Relaxed surfaces of BiY2Se (P63/mmc)

Miller indices refer to the conventional cell with roughly a = 4.3 Å, c = 28.0 Å. A slab's termination, or an adsorbate's site, needn't be the most stable one. Unless it was free, the lattice is the bulk crystal's, which may come from another functional.

A (10-11) slab (12 Bi, 12 Se and 24 Y atoms), relaxed in r2SCAN with the first 29 atoms held:
48
Lattice="4.2632 0 0 2.1316 28.4165 0 0 0 30.5532" pbc="T T F"
Y 2.132 25.269 11.981
Y 4.263 18.072 12.279
Y 2.132 10.98 12.591
Se 4.263 2.196 12.681
Y 4.263 21.914 12.783
Se 2.132 16.324 13.291
Bi 4.263 26.977 13.446
Se 4.263 9.214 13.601
Y 2.132 3.624 14.11
Se 2.132 23.342 14.211
Y 4.263 14.558 14.301
Y 2.132 7.466 14.613
Y 4.263 0.27 14.911
Bi 4.263 19.673 14.972
Bi 2.132 12.529 15.277
Bi 4.263 5.385 15.582
Y 4.263 24.789 15.642
Y 2.132 17.593 15.94
Se 2.132 1.716 16.342
Y 4.263 10.501 16.252
Y 2.132 21.434 16.443
Se 4.263 15.844 16.952
Bi 2.132 26.498 17.107
Se 2.132 8.734 17.262
Y 4.263 3.145 17.77
Se 4.263 22.863 17.872
Y 2.132 14.078 17.962
Y 4.263 6.986 18.274
Y 4.263 28.207 18.572
Bi 4.263 20.63 7.502
Y 4.263 25.639 8.644
Y 2.132 18.7 8.716
Y 2.132 22.305 9.065
Bi 2.132 27.635 9.531
Se 4.263 16.788 9.617
Se 4.263 23.73 10.639
Y 2.132 15.054 10.816
Y 2.132 0.607 11.325
Bi 4.263 12.859 11.313
Bi 2.132 20.17 11.38
Bi 2.132 4.913 19.153
Bi 4.263 12.202 19.236
Y 2.132 10.013 19.732
Se 4.263 1.211 20.07
Se 4.263 8.296 20.936
Y 2.132 2.846 21.387
Y 2.132 6.398 21.813
Bi 4.263 4.448 23.016

A (10-11) slab (12 Bi, 12 Se and 24 Y atoms), relaxed in r2SCAN with the first 29 atoms held:
48
Lattice="4.2632 0 0 2.1316 28.4165 0 0 0 30.5532" pbc="T T F"
Y 2.132 25.269 11.981
Y 4.263 18.072 12.279
Y 2.132 10.98 12.591
Se 4.263 2.196 12.681
Y 4.263 21.914 12.783
Se 2.132 16.324 13.291
Bi 4.263 26.977 13.446
Se 4.263 9.214 13.601
Y 2.132 3.624 14.11
Se 2.132 23.342 14.211
Y 4.263 14.558 14.301
Y 2.132 7.466 14.613
Y 4.263 0.27 14.911
Bi 4.263 19.673 14.972
Bi 2.132 12.529 15.277
Bi 4.263 5.385 15.582
Y 4.263 24.789 15.642
Y 2.132 17.593 15.94
Se 2.132 1.716 16.342
Y 4.263 10.501 16.252
Y 2.132 21.434 16.443
Se 4.263 15.844 16.952
Bi 2.132 26.498 17.107
Se 2.132 8.734 17.262
Y 4.263 3.145 17.77
Se 4.263 22.863 17.872
Y 2.132 14.078 17.962
Y 4.263 6.986 18.274
Y 4.263 28.207 18.572
Bi 4.263 20.608 7.55
Y 2.132 18.66 8.744
Y 2.132 22.245 9.146
Se 4.263 16.76 9.619
Bi 2.132 27.386 9.601
Se 4.263 23.729 10.565
Y 2.132 15.043 10.822
Y 2.132 0.531 11.229
Bi 4.263 12.855 11.319
Bi 2.132 20.147 11.395
Y 2.132 24.329 19.081
Bi 2.132 4.917 19.151
Bi 4.263 12.204 19.239
Y 2.132 10.013 19.732
Se 4.263 1.223 20.035
Se 4.263 8.296 20.939
Y 2.132 2.837 21.375
Y 2.132 6.391 21.812
Bi 4.263 4.437 23.006

A (10-16) slab (16 Bi, 16 Se and 32 Y atoms), relaxed in r2SCAN:
64
Lattice="4.2632 0 0 0 35.8413 0 0 0 28.2719" pbc="T T F"
Y 0 18.589 8.035
Se 0 15.947 8.639
Bi 0 29.167 9.203
Bi 0 1.951 9.389
Bi 2.132 20.008 9.555
Se 0 33.455 9.555
Y 2.132 31.327 9.734
Y 2.132 35.573 9.751
Se 0 6.15 9.924
Bi 0 10.472 10.011
Y 0 13.492 9.953
Y 2.132 4.074 10.149
Y 2.132 8.147 10.2
Y 0 26.291 10.291
Y 2.132 16.694 10.532
Se 0 23.501 11.028
Se 2.132 14.02 11.68
Y 0 20.618 11.756
Bi 2.132 26.988 12.283
Y 2.132 11.224 12.396
Y 0 29.278 12.452
Y 0 33.24 12.521
Bi 0 17.609 12.593
Se 2.132 31.26 12.565
Y 0 1.919 12.719
Bi 2.132 35.493 12.703
Se 2.132 3.887 12.943
Y 0 5.867 12.865
Y 2.132 23.895 12.911
Bi 2.132 8.187 13.193
Y 0 14.603 13.545
Se 2.132 21.143 13.814
Se 0 11.746 14.458
Y 2.132 18.286 14.727
Bi 0 24.702 15.079
Se 0 29.002 15.329
Y 0 8.994 15.36
Y 2.132 27.022 15.407
Y 2.132 30.97 15.553
Bi 0 33.238 15.568
Se 0 1.629 15.707
Bi 2.132 15.28 15.679
Y 2.132 3.611 15.82
Y 2.132 35.491 15.751
Y 0 21.665 15.876
Bi 0 5.901 15.988
Y 2.132 12.271 16.516
Se 0 18.869 16.592
Se 2.132 9.388 17.244
Y 0 16.195 17.74
Y 2.132 6.599 17.98
Y 0 24.743 18.072
Y 0 28.816 18.122
Y 2.132 19.398 18.319
Bi 2.132 22.417 18.26
Se 2.132 26.74 18.348
Y 0 1.563 18.538
Y 0 33.157 18.521
Bi 0 12.881 18.717
Se 2.132 35.276 18.717
Bi 2.132 30.939 18.883
Bi 2.132 3.722 19.069
Se 2.132 16.942 19.633
Y 2.132 14.3 20.237

A (10-12) slab (12 Bi, 12 Se and 24 Y atoms), relaxed in r2SCAN with the first 24 atoms held:
48
Lattice="4.2632 0 0 0 29.1272 0 0 0 28.3953" pbc="T T F"
Y 2.132 2.132 11.921
Y 0 16.695 11.921
Se 0 7.741 12.119
Y 0 27.83 12.294
Y 2.132 23.872 12.529
Se 2.132 14.834 12.705
Y 2.132 5.88 12.903
Y 0 20.443 12.903
Y 0 12.955 13.485
Bi 0 3.694 13.602
Se 2.132 29.086 13.896
Bi 2.132 10.82 14.198
Bi 0 25.383 14.198
Se 2.132 21.681 14.5
Bi 0 17.945 14.793
Y 0 8.685 14.91
Y 0 1.196 15.492
Y 2.132 15.759 15.492
Se 2.132 6.805 15.69
Y 2.132 26.894 15.866
Y 0 22.936 16.101
Se 0 13.898 16.277
Y 0 4.944 16.475
Y 2.132 19.507 16.475
Bi 0 19.813 7.478
Y 2.132 17.754 8.46
Se 0 15.756 9.114
Y 2.132 21.265 9.239
Y 0 24.647 9.236
Y 2.132 13.9 10.091
Bi 0 11.675 10.334
Bi 2.132 26.415 10.445
Se 0 0.997 10.579
Se 0 22.504 10.986
Bi 2.132 18.885 11.289
Y 2.132 9.729 11.468
Y 2.132 11.91 16.928
Bi 2.132 2.754 17.106
Se 0 28.262 17.409
Se 0 20.642 17.816
Bi 2.132 24.352 17.951
Bi 0 9.964 18.062
Y 2.132 7.74 18.305
Y 2.132 0.374 19.157
Y 0 26.119 19.159
Se 0 5.883 19.282
Y 2.132 3.886 19.936
Bi 0 1.826 20.918

A (10-13) slab (12 Bi, 12 Se and 24 Y atoms), relaxed in r2SCAN with the first 21 atoms held:
48
Lattice="4.2632 0 0 2.1316 30.2746 0 0 0 27.7295" pbc="T T F"
Y 4.263 6.855 11.659
Se 2.132 4.897 12.211
Bi 4.263 16.065 12.635
Y 4.263 2.955 12.771
Se 2.132 19.809 12.784
Bi 4.263 23.521 12.921
Y 2.132 13.811 13.071
Se 2.132 27.233 13.058
Bi 2.132 0.702 13.207
Se 4.263 11.87 13.631
Y 2.132 9.912 14.183
Y 2.132 17.417 14.489
Y 4.263 20.866 14.522
Bi 4.263 7.708 14.639
Y 2.132 24.824 14.756
Y 4.263 28.273 14.789
Y 2.132 5.504 15.095
Se 4.263 3.546 15.648
Bi 2.132 14.714 16.071
Y 2.132 1.605 16.207
Se 4.263 18.458 16.22
Y 4.263 23.373 8.044
Bi 2.132 17.295 9.025
Bi 2.132 25.046 9.241
Se 4.263 21.117 9.471
Y 4.263 15.158 9.748
Se 4.263 28.619 9.847
Se 2.132 13.117 10.19
Bi 2.132 8.952 10.865
Y 4.263 18.655 10.877
Y 4.263 11.185 10.95
Y 2.132 22.252 11.111
Y 4.263 26.142 11.239
Y 2.132 29.456 11.384
Y 4.263 12.388 16.326
Se 4.263 26.006 16.44
Bi 2.132 22.041 16.528
Bi 2.132 29.629 16.58
Se 2.132 10.524 17.112
Y 4.263 8.462 17.481
Y 4.263 16.236 17.678
Y 4.263 23.679 17.928
Y 2.132 27.014 18.334
Y 4.263 4.157 18.354
Bi 2.132 6.397 18.378
Se 2.132 2.203 19.106
Y 4.263 0.143 19.518
Bi 4.263 28.254 20.248

A (1 1 -2 16) slab (32 Bi, 32 Se and 64 Y atoms), relaxed in r2SCAN:
128
Lattice="7.3841 0 0 0 44.2388 0 0 0 25.0751" pbc="T T F"
Bi 3.563 4.15 7.426
Bi 3.821 26.269 7.426
Bi 0.936 15.203 7.549
Bi 6.449 37.323 7.549
Se 5.92 9.56 7.763
Se 6.236 20.663 7.798
Se 1.464 31.68 7.763
Se 1.148 42.782 7.798
Y 2.233 1.399 7.939
Y 7.009 12.33 7.885
Y 5.151 23.518 7.939
Y 0.375 34.45 7.885
Y 4.664 6.872 8.181
Y 2.72 28.992 8.181
Y 0.026 18.005 8.289
Y 7.358 40.124 8.289
Bi 7.115 2.526 8.907
Bi 0.269 24.646 8.907
Bi 4.564 13.521 9.02
Bi 2.82 35.64 9.02
Se 2.319 7.934 9.141
Se 5.065 30.054 9.141
Y 3.664 10.482 9.246
Se 2.427 19.045 9.172
Y 3.72 32.601 9.246
Se 4.957 41.165 9.172
Y 1.11 21.657 9.279
Y 6.274 43.777 9.279
Y 1.302 5.192 9.363
Y 3.291 16.276 9.443
Y 6.082 27.311 9.363
Y 4.093 38.395 9.443
Y 7.256 8.922 10.3
Y 4.911 20.064 10.339
Y 0.128 31.042 10.3
Y 2.473 42.184 10.339
Bi 3.669 0.793 10.449
Bi 1.113 11.841 10.437
Bi 3.715 22.912 10.449
Bi 6.271 33.961 10.437
Y 4.755 3.719 10.462
Se 6.147 6.269 10.477
Y 2.629 25.839 10.462
Se 1.237 28.388 10.477
Y 7.192 14.77 10.561
Se 5.9 17.347 10.562
Y 0.192 36.889 10.561
Se 1.485 39.467 10.562
Y 3.664 7.238 11.72
Y 3.72 29.358 11.72
Y 1.093 18.323 11.79
Y 6.291 40.443 11.79
Y 1.111 1.995 11.852
Se 2.36 4.632 11.924
Y 6.273 24.114 11.852
Se 5.024 26.751 11.924
Bi 4.859 10.158 11.964
Y 3.567 13.056 12.022
Se 2.291 15.674 12.001
Bi 7.379 21.222 11.972
Bi 2.526 32.277 11.964
Y 3.817 35.175 12.022
Se 5.093 37.793 12.001
Bi 0.006 43.341 11.972
Se 5.983 3.027 13.074
Y 7.259 5.645 13.053
Bi 1.167 8.543 13.111
Bi 3.698 19.598 13.103
Se 1.401 25.146 13.074
Y 0.125 27.764 13.053
Bi 6.218 30.662 13.111
Bi 3.686 41.718 13.103
Se 6.052 14.069 13.151
Y 4.803 16.706 13.224
Se 1.332 36.189 13.151
Y 2.581 38.826 13.224
Y 4.785 0.377 13.285
Y 2.599 22.497 13.285
Y 7.356 11.463 13.355
Y 0.028 33.582 13.355
Se 2.208 1.354 14.513
Y 3.5 3.931 14.515
Se 5.177 23.473 14.513
Y 3.884 26.05 14.515
Bi 4.805 6.859 14.638
Se 2.455 12.432 14.598
Y 1.063 14.981 14.613
Bi 7.361 17.908 14.626
Bi 2.579 28.979 14.638
Se 4.929 34.552 14.598
Y 6.321 37.101 14.613
Bi 0.023 40.027 14.626
Y 6.165 20.756 14.736
Y 1.219 42.875 14.736
Y 3.564 9.778 14.775
Y 3.82 31.898 14.775
Y 6.983 2.425 15.632
Y 0.401 24.544 15.632
Y 4.994 13.509 15.712
Y 2.39 35.628 15.712
Y 7.356 8.219 15.829
Y 2.582 19.163 15.797
Y 0.028 30.338 15.829
Y 4.802 41.282 15.797
Se 6.011 10.767 15.934
Se 1.265 21.775 15.903
Se 1.373 32.886 15.934
Se 6.119 43.894 15.903
Bi 0.872 5.18 16.056
Bi 6.513 27.3 16.056
Bi 3.423 16.175 16.168
Bi 3.961 38.294 16.168
Y 3.718 0.696 16.786
Y 3.666 22.815 16.786
Y 0.972 11.829 16.894
Y 6.412 33.948 16.894
Y 5.925 17.302 17.136
Y 1.459 39.421 17.136
Y 3.317 6.371 17.19
Y 4.067 28.49 17.19
Se 2.228 9.141 17.312
Se 4.84 20.158 17.277
Se 5.156 31.26 17.312
Se 2.544 42.277 17.277
Bi 4.628 3.497 17.526
Bi 2.757 25.617 17.526
Bi 7.255 14.551 17.649
Bi 0.129 36.67 17.649

A (21-30) slab (32 Bi, 32 Se and 64 Y atoms), relaxed in r2SCAN with the first 64 atoms held:
128
Lattice="11.2794 0 0 0 28.1757 0 0 0 28.7895" pbc="T T F"
Se 0 3.505 11.836
Se 0 10.583 11.836
Y 0 15.973 11.836
Bi 0 21.132 11.836
Y 0 26.291 11.836
Bi 2.417 0 12.302
Y 2.417 5.107 12.302
Y 2.417 8.981 12.302
Bi 2.417 14.088 12.302
Y 2.417 19.195 12.302
Y 2.417 23.069 12.302
Y 4.834 1.885 12.767
Bi 4.834 7.044 12.767
Y 4.834 12.203 12.767
Se 4.834 17.593 12.767
Se 4.834 24.671 12.767
Se 7.251 3.505 13.232
Se 7.251 10.583 13.232
Y 7.251 15.973 13.232
Bi 7.251 21.132 13.232
Y 7.251 26.291 13.232
Bi 9.668 0 13.697
Y 9.668 5.107 13.697
Y 9.668 8.981 13.697
Bi 9.668 14.088 13.697
Y 9.668 19.195 13.697
Y 9.668 23.069 13.697
Y 0.806 1.885 14.162
Bi 0.806 7.044 14.162
Y 0.806 12.203 14.162
Se 0.806 17.593 14.162
Se 0.806 24.671 14.162
Se 3.223 3.505 14.627
Se 3.223 10.583 14.627
Y 3.223 15.973 14.627
Bi 3.223 21.132 14.627
Y 3.223 26.291 14.627
Bi 5.64 0 15.093
Y 5.64 5.107 15.093
Y 5.64 8.981 15.093
Bi 5.64 14.088 15.093
Y 5.64 19.195 15.093
Y 5.64 23.069 15.093
Y 8.057 1.885 15.558
Bi 8.057 7.044 15.558
Y 8.057 12.203 15.558
Se 8.057 17.593 15.558
Se 8.057 24.671 15.558
Se 10.474 3.505 16.023
Se 10.474 10.583 16.023
Y 10.474 15.973 16.023
Bi 10.474 21.132 16.023
Y 10.474 26.291 16.023
Bi 1.611 0 16.488
Y 1.611 5.107 16.488
Y 1.611 8.981 16.488
Bi 1.611 14.088 16.488
Y 1.611 19.195 16.488
Y 1.611 23.069 16.488
Y 4.028 1.885 16.953
Bi 4.028 7.044 16.953
Y 4.028 12.203 16.953
Se 4.028 17.593 16.953
Se 4.028 24.671 16.953
Bi 1.105 21.132 7.42
Y 3.272 19.186 8.467
Y 3.272 23.077 8.467
Se 5.614 17.512 8.654
Se 5.614 24.752 8.654
Bi 8.187 21.132 8.778
Bi 10.529 0.032 9.222
Bi 10.529 14.056 9.222
Y 8.031 15.883 9.369
Y 8.031 26.381 9.369
Y 10.629 19.341 9.498
Y 10.629 22.923 9.498
Se 1.667 17.556 10
Se 1.667 24.707 10
Y 1.497 1.869 10.234
Y 1.497 12.219 10.234
Se 3.909 3.571 10.445
Se 3.909 10.517 10.445
Y 4.143 16.02 10.612
Bi 4.166 21.132 10.568
Y 4.143 26.243 10.612
Bi 6.356 0.208 10.691
Bi 6.356 13.88 10.691
Y 6.65 19.236 10.788
Y 6.65 23.028 10.788
Y 6.359 5.05 11.132
Bi 8.709 7.044 11.091
Y 6.359 9.038 11.132
Y 8.943 1.744 11.431
Y 8.943 12.344 11.431
Se 8.951 17.619 11.359
Se 8.951 24.645 11.359
Se 6.356 3.531 17.43
Se 6.356 10.557 17.43
Y 6.365 15.831 17.358
Y 6.365 26.432 17.358
Y 8.949 19.138 17.658
Bi 6.599 21.132 17.699
Y 8.949 23.126 17.658
Y 8.658 5.148 18.001
Y 8.658 8.94 18.001
Bi 8.952 14.296 18.098
Bi 8.952 27.968 18.098
Y 11.165 1.932 18.178
Bi 11.142 7.044 18.222
Y 11.165 12.156 18.178
Se 0.119 17.659 18.344
Se 0.119 24.604 18.344
Y 2.531 15.956 18.555
Y 2.531 26.307 18.555
Se 2.361 3.469 18.789
Se 2.361 10.619 18.789
Y 4.678 5.253 19.292
Y 4.678 8.835 19.292
Y 7.277 1.795 19.421
Y 7.277 12.293 19.421
Bi 4.779 14.12 19.568
Bi 4.779 28.144 19.568
Bi 7.121 7.044 20.012
Se 9.693 3.424 20.135
Se 9.693 10.664 20.135
Y 0.756 5.098 20.323
Y 0.756 8.99 20.323
Bi 2.923 7.044 21.37
